Relaxed crystal structures

Rb2MnV2O7 (P42/mnm), relaxed in r2SCAN+U:
{"group": "P4_2/mnm", "cell": {"a": 8.588, "c": 11.837}, "sites": [["Rb", "4f", 0.1486, 0.1486, 0], ["Rb", "4g", 0.32, 0.68, 0], ["Mn", "4d", 0, 0.5, 0.25], ["V", "8j", 0.3607, 0.3607, 0.2147], ["O", "4e", 0, 0, 0.3383], ["O", "8j", 0.3605, 0.3605, 0.3539], ["O", "16k", 0.0868, 0.6833, 0.3387]]}

Rb3V(O2)4 (I-42m), relaxed in r2SCAN+U:
{"group": "I-42m", "cell": {"a": 6.988, "c": 7.82}, "sites": [["V", "2a", 0, 0, 0], ["Rb", "2b", 0, 0, 0.5], ["Rb", "4d", 0, 0.5, 0.25], ["O", "8i", 0.1301, 0.1301, 0.1778], ["O", "8i", 0.1965, 0.1965, 0.0123]]}

V4O7 (P21/c), relaxed in r2SCAN+U:
{"group": "P2_1/c", "cell": {"a": 18.118, "b": 4.936, "c": 5.316, "beta": 93.8}, "sites": [["V", "4e", 0.0624, 0.9964, 0.6883], ["V", "4e", 0.1477, 1.0012, 0.2789], ["V", "4e", 0.2724, 0.4938, 0.1498], ["V", "4e", 0.3744, 0.502, 0.746], ["O", "4e", 0.0415, 0.851, 0.3365], ["O", "4e", 0.1025, 0.3043, 0.4791], ["O", "4e", 0.1704, 0.8424, 0.6333], ["O", "4e", 0.2418, 0.3421, 0.8127], ["O", "4e", 0.3232, 0.8025, 0.9453], ["O", "4e", 0.3672, 0.3196, 0.0643], ["O", "4e", 0.456, 0.5949, 0.7348]]}

RbV2O5 (P1), relaxed in r2SCAN+U:
{"group": "P1", "cell": {"a": 11.039, "b": 5.767, "c": 8.049, "alpha": 67.03, "beta": 86.17, "gamma": 62.62}, "sites": [["Rb", "1a", 0.3665, 0.571, 0.365], ["Rb", "1a", 0.6201, 0.6131, 0.7755], ["Rb", "1a", -0.0029, 0.0803, 0.5763], ["V", "1a", -0.0214, 0.0853, 0.0904], ["V", "1a", 0.454, 0.2208, 0.9948], ["V", "1a", 0.162, 0.3999, 0.1372], ["V", "1a", 0.7862, 0.7884, 1.0339], ["V", "1a", 0.2033, 0.2248, 0.8308], ["V", "1a", 0.7202, 1.032, 0.303], ["O", "1a", 0.3949, 0.5095, 0.8124], ["O", "1a", 0.1124, 0.1432, 0.229], ["O", "1a", 0.8487, 1.0238, 0.9539], ["O", "1a", 0.3375, 0.2542, 0.1903], ["O", "1a", 0.6184, 0.9526, 0.9392], ["O", "1a", 0.0939, 1.0795, 0.8927], ["O", "1a", 0.8547, 0.1081, 0.2799], ["O", "1a", 0.3644, 1.0112, 0.9589], ["O", "1a", 0.5816, 0.2627, 0.133], ["O", "1a", 0.1286, 0.5243, 0.8985], ["O", "1a", 0.7846, 0.6987, 0.2736], ["O", "1a", 0.0826, 0.6671, 0.2097], ["O", "1a", 0.8704, 0.5074, 0.9752], ["O", "1a", 0.2073, 0.3324, 0.6119], ["O", "1a", 0.6683, 1.011, 0.5006]]}

V2O5 (P21/m), relaxed in r2SCAN+U:
{"group": "P2_1/m", "cell": {"a": 7.315, "b": 3.54, "c": 6.292, "beta": 90.11}, "sites": [["V", "2e", 0.0974, 0.25, 0.8043], ["V", "2e", 0.2721, 0.25, 0.2574], ["O", "2e", 0.2901, 0.25, 0.9626], ["O", "2e", 0.4789, 0.25, 0.3185], ["O", "2e", 0.1732, 0.25, 0.5613], ["O", "2e", 0.9684, 0.25, 0.147], ["O", "2e", 0.8116, 0.25, 0.7394]]}

V12O29(O2) (Pm), relaxed in r2SCAN+U:
{"group": "Pm", "cell": {"a": 4.583, "b": 10.693, "c": 11.354, "beta": 90.7}, "sites": [["V", "1a", 0, 0, 0], ["V", "1a", 0.002, 0, 0.702], ["V", "1b", 0.2187, 0.5, 0.4997], ["V", "1b", 0.2472, 0.5, 0.2046], ["V", "2c", 0.003, 0.3336, 0.7031], ["V", "2c", 0.0077, 0.3318, 0.0023], ["V", "2c", 0.2305, 0.167, 0.5021], ["V", "2c", 0.2326, 0.1656, 0.2029], ["O", "1a", 0.1155, 0, 0.8513], ["O", "1a", 0.1212, 0, 0.1689], ["O", "1a", 0.1289, 0, 0.5349], ["O", "1a", 0.6574, 0, 0.9949], ["O", "1a", 0.6593, 0, 0.7043], ["O", "1b", 0.1062, 0.5, 0.347], ["O", "1b", 0.1067, 0.5, 0.6686], ["O", "1b", 0.1149, 0.5, 0.0423], ["O", "1b", 0.5609, 0.5, 0.4953], ["O", "2c", 0.1063, 0.1677, 0.6718], ["O", "2c", 0.1091, 0.1661, 0.0307], ["O", "2c", 0.1186, 0.3335, 0.5321], ["O", "2c", 0.119, 0.3391, 0.8531], ["O", "2c", 0.1214, 0.1638, 0.3526], ["O", "2c", 0.128, 0.329, 0.1714], ["O", "2c", 0.5732, 0.1688, 0.5005], ["O", "2c", 0.5756, 0.1642, 0.2068], ["O", "2c", 0.5987, 0.434, 0.2261], ["O", "2c", 0.6604, 0.3341, 0.7067], ["O", "2c", 0.665, 0.3337, 0.9964]]}

Rb3V5O14 (P31m), relaxed in r2SCAN+U:
{"group": "P31m", "cell": {"a": 8.66, "c": 5.371}, "sites": [["Rb", "3c", 0.6141, 0, 0], ["V", "3c", 0.2297, 0, 0.4934], ["V", "2b", "1/3", "2/3", 0.4774], ["O", "3c", 0.2534, 0, 0.7887], ["O", "2b", "1/3", "2/3", 0.7803], ["O", "3c", 0.832, 0, 0.4323], ["O", "6d", 0.4608, 0.1687, 0.3666]]}

Rb6V11O28 (Cm), relaxed in r2SCAN+U:
{"group": "Cm", "cell": {"a": 8.748, "b": 15.289, "c": 10.348, "beta": 90.2}, "sites": [["Rb", "2a", 0, 0, 0], ["Rb", "2a", 0.0271, 0, 0.5047], ["Rb", "4b", 0.1107, 0.3063, 0.5033], ["Rb", "4b", 0.1321, 0.2879, 0.0059], ["V", "2a", 0.4208, 0, 0.9802], ["V", "2a", 0.6402, 0, 0.257], ["V", "2a", 0.6469, 0, 0.7759], ["V", "4b", 0.3032, 0.1143, 0.7769], ["V", "4b", 0.3077, 0.1085, 0.2566], ["V", "4b", 0.4182, 0.3324, 0.7598], ["V", "4b", 0.4183, 0.3338, 0.2537], ["O", "2a", 0.2347, 0, 0.2945], ["O", "2a", 0.2574, 0, 0.8424], ["O", "2a", 0.6151, 0, 0.0975], ["O", "2a", 0.6313, 0, 0.6218], ["O", "4b", 0.1011, 0.146, 0.8189], ["O", "4b", 0.1038, 0.1471, 0.31], ["O", "4b", 0.2913, 0.4139, 0.3062], ["O", "4b", 0.2966, 0.4121, 0.8173], ["O", "4b", 0.3125, 0.1077, 0.6231], ["O", "4b", 0.3212, 0.0963, 0.0957], ["O", "4b", 0.3523, 0.23, 0.2959], ["O", "4b", 0.3616, 0.2309, 0.8186], ["O", "4b", 0.4179, 0.3322, 0.6018], ["O", "4b", 0.4226, 0.3372, 0.0966], ["O", "4b", 0.488, 0.0829, 0.3109], ["O", "4b", 0.4983, 0.0826, 0.8589]]}

Rb6V11O28 (P1), relaxed in r2SCAN+U:
{"group": "P1", "cell": {"a": 8.743, "b": 10.267, "c": 10.523, "alpha": 58.82, "beta": 90.43, "gamma": 115.53}, "sites": [["Rb", "1a", 0, 0, 0], ["Rb", "1a", 0.0436, -0.005, 0.4883], ["Rb", "1a", 0.437, 0.6212, 0.6762], ["Rb", "1a", 0.7977, 0.3607, 0.3136], ["Rb", "1a", 0.415, 0.5547, 0.2167], ["Rb", "1a", 0.849, 0.431, 0.7738], ["V", "1a", 0.421, -0.0039, 0.9727], ["V", "1a", 0.6467, 0.9953, 0.2367], ["V", "1a", 0.6466, 0.9922, 0.7758], ["V", "1a", 0.4204, 0.227, 0.6536], ["V", "1a", 0.1831, 0.7627, 0.8966], ["V", "1a", 0.4218, 0.2093, 0.134], ["V", "1a", 0.2048, 0.7735, 0.3525], ["V", "1a", 0.7512, 0.6605, 0.922], ["V", "1a", 0.0837, 0.3239, 0.5855], ["V", "1a", 0.7608, 0.6625, 0.4109], ["V", "1a", 0.0942, 0.3345, 0.0743], ["O", "1a", 0.2481, 0.9985, 0.2808], ["O", "1a", 0.2476, 0.9872, 0.8428], ["O", "1a", 0.6198, 0.9938, 0.0805], ["O", "1a", 0.6312, 0.9903, 0.625], ["O", "1a", 0.2509, 0.2972, 0.6634], ["O", "1a", 0.9503, 0.6894, 0.973], ["O", "1a", 0.2532, 0.2845, 0.1493], ["O", "1a", 0.9711, 0.7141, 0.4399], ["O", "1a", 0.7142, 0.8267, 0.3709], ["O", "1a", 0.8848, 0.1673, 0.1972], ["O", "1a", 0.7082, 0.8148, 0.9089], ["O", "1a", 0.8858, 0.1708, 0.7284], ["O", "1a", 0.4215, 0.2178, 0.5059], ["O", "1a", 0.1964, 0.7765, 0.7387], ["O", "1a", 0.4215, 0.1885, 0.9855], ["O", "1a", 0.2272, 0.8001, 0.1813], ["O", "1a", 0.5811, 0.4511, 0.062], ["O", "1a", 0.1233, 0.5379, 0.5096], ["O", "1a", 0.6039, 0.4666, 0.5751], ["O", "1a", 0.1316, 0.53, 0.0485], ["O", "1a", 0.7684, 0.6834, 0.7565], ["O", "1a", 0.0756, 0.2999, 0.4434], ["O", "1a", 0.7554, 0.6455, 0.2649], ["O", "1a", 0.1062, 0.3579, 0.9085], ["O", "1a", 0.5847, 0.1654, 0.2053], ["O", "1a", 0.4138, 0.83, 0.3767], ["O", "1a", 0.5788, 0.1565, 0.7706], ["O", "1a", 0.41, 0.8255, 0.9365]]}

Rb6V11O28 (P1), relaxed in r2SCAN:
{"group": "P1", "cell": {"a": 8.814, "b": 10.173, "c": 10.523, "alpha": 58.99, "beta": 89.88, "gamma": 115.64}, "sites": [["Rb", "1a", 0, 0, 0], ["Rb", "1a", 0.0357, -0.0055, 0.4823], ["Rb", "1a", 0.4473, 0.6352, 0.6666], ["Rb", "1a", 0.8083, 0.3625, 0.3073], ["Rb", "1a", 0.4134, 0.5622, 0.2095], ["Rb", "1a", 0.8455, 0.4283, 0.7732], ["V", "1a", 0.4155, 0.0012, 0.9719], ["V", "1a", 0.6434, 0.993, 0.2264], ["V", "1a", 0.651, 0.995, 0.7749], ["V", "1a", 0.4265, 0.232, 0.6551], ["V", "1a", 0.1909, 0.7636, 0.8932], ["V", "1a", 0.4285, 0.2146, 0.1353], ["V", "1a", 0.2064, 0.777, 0.3473], ["V", "1a", 0.7564, 0.6606, 0.9276], ["V", "1a", 0.0895, 0.327, 0.5882], ["V", "1a", 0.7624, 0.6642, 0.4049], ["V", "1a", 0.0998, 0.3381, 0.0558], ["O", "1a", 0.2823, 1.0057, 0.2991], ["O", "1a", 0.2548, 0.9966, 0.8433], ["O", "1a", 0.6125, 0.9862, 0.0709], ["O", "1a", 0.6437, 0.9938, 0.6238], ["O", "1a", 0.2551, 0.2923, 0.6658], ["O", "1a", 0.96, 0.7044, 0.9651], ["O", "1a", 0.2635, 0.2947, 0.1225], ["O", "1a", 0.9707, 0.7165, 0.4289], ["O", "1a", 0.7265, 0.8342, 0.3631], ["O", "1a", 0.8986, 0.157, 0.1788], ["O", "1a", 0.7059, 0.8143, 0.9105], ["O", "1a", 0.8878, 0.172, 0.73], ["O", "1a", 0.4244, 0.2173, 0.5113], ["O", "1a", 0.2037, 0.7821, 0.7335], ["O", "1a", 0.4291, 0.1812, 0.9897], ["O", "1a", 0.2242, 0.8059, 0.1747], ["O", "1a", 0.596, 0.4464, 0.0804], ["O", "1a", 0.1354, 0.5404, 0.5182], ["O", "1a", 0.6011, 0.4679, 0.5757], ["O", "1a", 0.1231, 0.5259, 0.0437], ["O", "1a", 0.7653, 0.6745, 0.7659], ["O", "1a", 0.0811, 0.3056, 0.4444], ["O", "1a", 0.7499, 0.6405, 0.2627], ["O", "1a", 0.1144, 0.3726, 0.8857], ["O", "1a", 0.6192, 0.1683, 0.188], ["O", "1a", 0.4374, 0.8267, 0.3611], ["O", "1a", 0.5781, 0.1588, 0.756], ["O", "1a", 0.4121, 0.8291, 0.9247]]}

Rb6V11O28 (Cm), relaxed in r2SCAN+U:
{"group": "Cm", "cell": {"a": 62.606, "b": 3.661, "c": 6.148, "beta": 89.25}, "sites": [["Rb", "2a", 0.002, 0.5, 0.47], ["Rb", "2a", 0.086, 0, 0.674], ["Rb", "2a", 0.1746, 0.5, 0.4506], ["Rb", "2a", 0.2632, 0, 0.6513], ["Rb", "2a", 0.3518, 0.5, 0.4284], ["Rb", "2a", 0.4375, 0, 0.6418], ["V", "2a", 0.0241, 0, 0.9815], ["V", "2a", 0.0586, 0.5, 0.1613], ["V", "2a", 0.1127, 0.5, 0.1583], ["V", "2a", 0.1472, 0, 0.9699], ["V", "2a", 0.2013, 0, 0.9602], ["V", "2a", 0.2357, 0.5, 0.1393], ["V", "2a", 0.2898, 0.5, 0.1346], ["V", "2a", 0.3242, 0, 0.9464], ["V", "2a", 0.3783, 0, 0.939], ["V", "2a", 0.413, 0.5, 0.12], ["V", "2a", 0.4684, 0.5, 0.126], ["O", "2a", -0.0035, 0, 0.0983], ["O", "2a", 0.0847, 0.5, 1.0528], ["O", "2a", 0.1733, 0, 0.0727], ["O", "2a", 0.2618, 0.5, 1.0297], ["O", "2a", 0.3505, 0, 0.0493], ["O", "2a", 0.4382, 0.5, 1.0096], ["O", "2a", 0.0235, 0, 0.7188], ["O", "2a", 0.06, 0.5, 0.422], ["O", "2a", 0.1116, 0.5, 0.42], ["O", "2a", 0.1489, 0, 0.7094], ["O", "2a", 0.2002, 0, 0.6988], ["O", "2a", 0.2375, 0.5, 0.3993], ["O", "2a", 0.2887, 0.5, 0.3963], ["O", "2a", 0.3261, 0, 0.6859], ["O", "2a", 0.3777, 0, 0.6771], ["O", "2a", 0.4145, 0.5, 0.3806], ["O", "2a", 0.4652, 0.5, 0.39], ["O", "2a", 0.0289, 0.5, 0.0781], ["O", "2a", 0.0538, 0, 0.0797], ["O", "2a", 0.1173, 0, 0.0588], ["O", "2a", 0.1424, 0.5, 0.0542], ["O", "2a", 0.2059, 0.5, 0.0583], ["O", "2a", 0.2309, 0, 0.0563], ["O", "2a", 0.2944, 0, 0.0346], ["O", "2a", 0.3195, 0.5, 0.0316], ["O", "2a", 0.383, 0.5, 0.0341], ["O", "2a", 0.4077, 0, 0.0417], ["O", "2a", 0.4667, 0, 0.05]]}

Rb6V11O28 (Pm), relaxed in r2SCAN+U:
{"group": "Pm", "cell": {"a": 8.771, "b": 15.22, "c": 5.09, "beta": 90.22}, "sites": [["Rb", "1a", 0.585, 0, 0.98], ["Rb", "2c", 0.2286, 0.2148, 0.9814], ["Rb", "1b", 0.1284, 0.5, -0.0068], ["Rb", "2c", 0.7068, 0.3121, -0.0075], ["V", "1a", 0.0143, 0, -0.0006], ["V", "1a", 0.2362, 0, 0.4416], ["V", "2c", 0.9043, 0.1114, 0.4357], ["V", "1b", 0.746, 0.5, 0.4904], ["V", "2c", 0.4034, 0.387, 0.4917], ["V", "2c", 0.0148, 0.3345, 0.4776], ["V", "2c", 0.5175, 0.1685, 0.4763], ["O", "1a", 0.202, 0, 0.766], ["O", "2c", 0.922, 0.0927, 0.7588], ["O", "1b", 0.7689, 0.5, 0.8021], ["O", "2c", 0.3936, 0.3782, 0.8049], ["O", "2c", 0.0111, 0.3353, 0.7973], ["O", "2c", 0.5231, 0.1698, 0.7963], ["O", "1a", 0.8515, 0, 0.265], ["O", "2c", 0.0969, 0.0816, 0.267], ["O", "1b", 0.3522, 0.5, 0.4203], ["O", "2c", 0.6007, 0.4171, 0.4295], ["O", "2c", 0.3903, 0.0875, 0.3754], ["O", "2c", 0.698, 0.1463, 0.3589], ["O", "2c", 0.9584, 0.2321, 0.3674], ["O", "2c", 0.8915, 0.4161, 0.3629], ["O", "2c", 0.2011, 0.3564, 0.3744], ["O", "2c", 0.455, 0.2721, 0.3682]]}
